Computed properties of SnCd4Se5 (I-4)

SnCd4Se5 was derived from MgCd4Se5 (I-4; itself a constructed crystal) by replacing Mg by Sn.

How was it computed?
The geometry is from HSE06 (our DFT code, 420 eV cutoff) under symmetry constraints. Values from r2SCAN (our DFT code) and r2SCAN+SOC (our DFT code) follow a separate relaxation.

Computing times, on virtual CPUs of a shared AMD EPYC server
Method | k-points | One run
HSE06 (our DFT code) | 3×3×3 | 70 s on 2 CPUs
r2SCAN (our DFT code) | 5×5×5 | 2 min on 1 CPU
r2SCAN+SOC (our DFT code) | 5×5×5 | 4 min on 4 CPUs
HSEsol (VASP) | 3×3×3 | not given
One run is the wall time to compute the 10-atom cell from scratch, at fixed geometry with those k-points, plus any analysis of its bands, orbitals and charges, which differs between methods. Semilocal runs correct the energies, forces and stresses of HSE06 (our DFT code) for a coarse k-mesh, and a single run's time leaves them out.

The HSE06 k-mesh is coarse, which can put its gap about 0.05 eV off.

Where are the atoms?
The crystal is tetragonal (I-4). Its primitive cell in extended XYZ format, in Å:
10
Lattice="-4.9417 4.9417 3.1448 4.9417 -4.9417 3.1448 4.9417 4.9417 -3.1448" pbc="T T T"
Sn 0 0 0
Se 0 4.942 1.572
Se 2.854 6.007 -1.441
Se 3.876 2.854 1.441
Se 2.088 -1.065 1.704
Se 1.065 2.088 4.586
Cd 3.021 0.982 3.138
Cd -0.982 3.021 3.152
Cd 1.921 3.959 -0.007
Cd 5.924 1.921 0.007

Cd has 4 Se at 2.67 Å; Sn has 4 Se at 2.90 Å.

What is known of its stability?
At 0 K, HSE06 finds no imaginary vibration at the zone centre.

What does the calculation predict?
Band gap (eV): HSE06 gives 1.87, r2SCAN gives 1.54, r2SCAN+SOC gives 1.53
Formation energy (eV/atom): HSE06 gives −0.619, r2SCAN gives −0.617, r2SCAN+SOC gives −0.613
Volume per atom (Å³): HSE06 gives 30.72, r2SCAN gives 30.54, r2SCAN+SOC gives 30.52
Harmonic-mean electron mass (m_e): r2SCAN gives 2.052

In HSE06 the gap is indirect. PBEsol in our DFT code disagrees on the harmonic-mean electron mass, giving 0.903 m_e. Local-orbital LDA in the program CP2K disagrees on the harmonic-mean electron mass, giving 0.918 m_e.